Relaxed structures: Fm-3m Ir(110) on Fm-3m Cu(111)

7 cells of Ir(110) on 13 of Cu(111), with [1-11] along [2-31]; the film is strained by +0.8% and −2.1% in the plane and +0.7% along its normal. The learned potential PET-MAD placed the film on the substrate, for up to three pairs of terminations. DFT then relaxed up to 6 Å on each side of the interface, with the rest of the substrate held and the rest of the film rigid, and the same atoms of each slab alone.

The interface (Cu78Ir63), relaxed in r2SCAN+rVV10:
141
Lattice="-1.262 6.5574 0 -10.0957 -4.3716 0 0 0 36" pbc="T T F"
Cu -8.833 -3.648 6.523
Cu -10.095 -1.462 6.523
Cu -7.571 -1.462 6.523
Cu -5.047 -1.462 6.523
Cu -8.833 0.724 6.523
Cu -6.309 0.724 6.523
Cu -3.785 0.724 6.523
Cu -1.261 0.724 6.523
Cu -7.571 2.909 6.523
Cu -5.047 2.909 6.523
Cu -2.523 2.909 6.523
Cu -3.785 5.095 6.523
Cu -1.261 5.095 6.523
Cu -10.096 -2.92 8.55
Cu -7.572 -2.92 8.55
Cu -8.834 -0.734 8.55
Cu -6.31 -0.734 8.55
Cu -3.786 -0.734 8.55
Cu -10.096 1.452 8.55
Cu -7.572 1.452 8.55
Cu -5.048 1.452 8.55
Cu -2.524 1.452 8.55
Cu -6.31 3.638 8.55
Cu -3.786 3.638 8.55
Cu -1.262 3.638 8.55
Cu -2.524 5.824 8.55
Cu -10.091 -4.369 10.583
Cu -8.829 -2.184 10.583
Cu -6.305 -2.184 10.583
Cu -10.091 0.002 10.583
Cu -7.567 0.002 10.583
Cu -5.043 0.002 10.583
Cu -2.519 0.002 10.583
Cu -8.829 2.188 10.583
Cu -6.305 2.188 10.583
Cu -3.781 2.188 10.583
Cu -1.257 2.188 10.583
Cu -5.043 4.374 10.583
Cu -2.519 4.374 10.583
Cu -8.835 -3.65 12.629
Cu -10.091 -1.46 12.635
Cu -7.578 -1.455 12.619
Cu -5.042 -1.438 12.631
Cu -8.831 0.738 12.63
Cu -6.318 0.736 12.62
Cu -3.776 0.737 12.642
Cu -1.261 0.719 12.639
Cu -7.569 2.934 12.626
Cu -5.054 2.916 12.626
Cu -2.511 2.909 12.644
Cu -3.788 5.093 12.633
Cu -1.256 5.089 12.639
Cu -10.091 -2.922 14.673
Cu -7.586 -2.915 14.668
Cu -8.827 -0.69 14.668
Cu -6.334 -0.726 14.651
Cu -3.754 -0.717 14.699
Cu -10.077 1.438 14.698
Cu -5.065 1.435 14.657
Cu -2.477 1.433 14.725
Cu -7.572 1.519 14.668
Cu -3.786 3.592 14.66
Cu -1.215 3.609 14.717
Cu -6.302 3.693 14.674
Cu -2.52 5.782 14.672
Cu -8.854 -2.072 16.645
Cu -0.012 0 16.64
Cu -6.417 -2.161 16.74
Cu -5.112 -0.09 16.698
Cu -7.562 0.156 16.668
Cu -3.821 2.039 16.688
Cu -6.264 2.291 16.686
Cu -2.531 4.26 16.658
Cu -4.953 4.362 16.727
Cu -2.43 -0.075 16.838
Cu -10.131 0.038 16.92
Cu -1.224 2.144 16.917
Cu -8.931 2.264 16.85
Ir -9.527 -3.156 18.786
Ir -8.45 -0.678 18.803
Ir -3.945 0.332 18.81
Ir -7.377 1.821 18.81
Ir -2.865 2.83 18.807
Ir -6.294 4.355 18.8
Ir -1.785 5.306 18.788
Ir -7.28 -2.687 20.096
Ir -10.706 -1.112 20.09
Ir -6.198 -0.18 20.097
Ir -1.69 0.774 20.092
Ir -9.627 1.375 20.093
Ir -5.123 2.334 20.097
Ir -4.04 4.839 20.095
Ir -9.534 -3.142 21.46
Ir -8.451 -0.647 21.466
Ir -3.948 0.3 21.467
Ir -7.371 1.852 21.469
Ir -2.867 2.798 21.465
Ir -6.29 4.355 21.465
Ir -1.785 5.293 21.46
Ir -7.282 -2.673 22.841
Ir -10.707 -1.11 22.838
Ir -6.2 -0.174 22.843
Ir -1.692 0.764 22.839
Ir -9.627 1.387 22.839
Ir -5.118 2.326 22.843
Ir -4.036 4.824 22.841
Ir -9.535 -3.139 24.2
Ir -8.454 -0.641 24.2
Ir -3.947 0.295 24.2
Ir -7.372 1.857 24.2
Ir -2.865 2.793 24.2
Ir -6.29 4.355 24.2
Ir -1.783 5.291 24.2
Ir -7.282 -2.672 25.522
Ir -10.707 -1.111 25.522
Ir -6.2 -0.174 25.522
Ir -1.693 0.762 25.522
Ir -9.625 1.387 25.522
Ir -5.118 2.324 25.522
Ir -4.037 4.822 25.522
Ir -9.535 -3.141 26.908
Ir -8.453 -0.643 26.908
Ir -3.946 0.294 26.908
Ir -7.371 1.855 26.908
Ir -2.864 2.792 26.908
Ir -6.29 4.353 26.908
Ir -1.782 5.29 26.908
Ir -7.279 -2.674 28.31
Ir -10.705 -1.112 28.31
Ir -6.198 -0.176 28.31
Ir -1.691 0.761 28.31
Ir -9.623 1.386 28.31
Ir -5.116 2.322 28.31
Ir -4.034 4.82 28.31
Ir -9.531 -3.143 29.526
Ir -8.449 -0.646 29.526
Ir -3.942 0.291 29.526
Ir -7.368 1.853 29.526
Ir -2.861 2.789 29.526
Ir -6.286 4.351 29.526
Ir -1.779 5.287 29.526

The strained slab of Fm-3m Ir(110) alone (Ir63), relaxed in r2SCAN+rVV10:
63
Lattice="-1.262 6.5574 0 -10.0957 -4.3716 0 0 0 24" pbc="T T F"
Ir -9.536 -3.139 6.669
Ir -8.454 -0.641 6.669
Ir -3.947 0.295 6.669
Ir -7.373 1.857 6.669
Ir -2.866 2.793 6.669
Ir -6.291 4.355 6.669
Ir -1.784 5.292 6.669
Ir -7.283 -2.671 7.889
Ir -10.708 -1.11 7.889
Ir -6.201 -0.173 7.889
Ir -1.694 0.764 7.889
Ir -9.626 1.388 7.889
Ir -5.119 2.325 7.889
Ir -4.038 4.823 7.889
Ir -9.536 -3.139 9.284
Ir -8.455 -0.641 9.284
Ir -3.948 0.296 9.284
Ir -7.373 1.857 9.284
Ir -2.866 2.794 9.284
Ir -6.291 4.355 9.284
Ir -1.784 5.292 9.284
Ir -7.283 -2.671 10.662
Ir -10.708 -1.109 10.661
Ir -6.201 -0.173 10.662
Ir -1.694 0.764 10.662
Ir -9.627 1.389 10.661
Ir -5.12 2.325 10.661
Ir -4.038 4.823 10.662
Ir -9.537 -3.138 12.008
Ir -8.455 -0.64 12.008
Ir -3.948 0.296 12.008
Ir -7.373 1.858 12.008
Ir -2.866 2.794 12.008
Ir -6.291 4.356 12.008
Ir -1.784 5.292 12.008
Ir -7.283 -2.671 13.33
Ir -10.708 -1.11 13.33
Ir -6.201 -0.173 13.33
Ir -1.694 0.763 13.33
Ir -9.627 1.388 13.33
Ir -5.12 2.325 13.33
Ir -4.038 4.823 13.33
Ir -9.536 -3.14 14.717
Ir -8.454 -0.642 14.717
Ir -3.947 0.295 14.717
Ir -7.372 1.856 14.717
Ir -2.865 2.793 14.717
Ir -6.291 4.354 14.717
Ir -1.784 5.291 14.717
Ir -7.281 -2.673 16.118
Ir -10.706 -1.111 16.118
Ir -6.199 -0.175 16.118
Ir -1.692 0.762 16.118
Ir -9.624 1.387 16.118
Ir -5.117 2.323 16.118
Ir -4.036 4.821 16.118
Ir -9.532 -3.143 17.334
Ir -8.451 -0.645 17.334
Ir -3.944 0.292 17.334
Ir -7.369 1.854 17.334
Ir -2.862 2.79 17.334
Ir -6.287 4.352 17.334
Ir -1.78 5.288 17.334
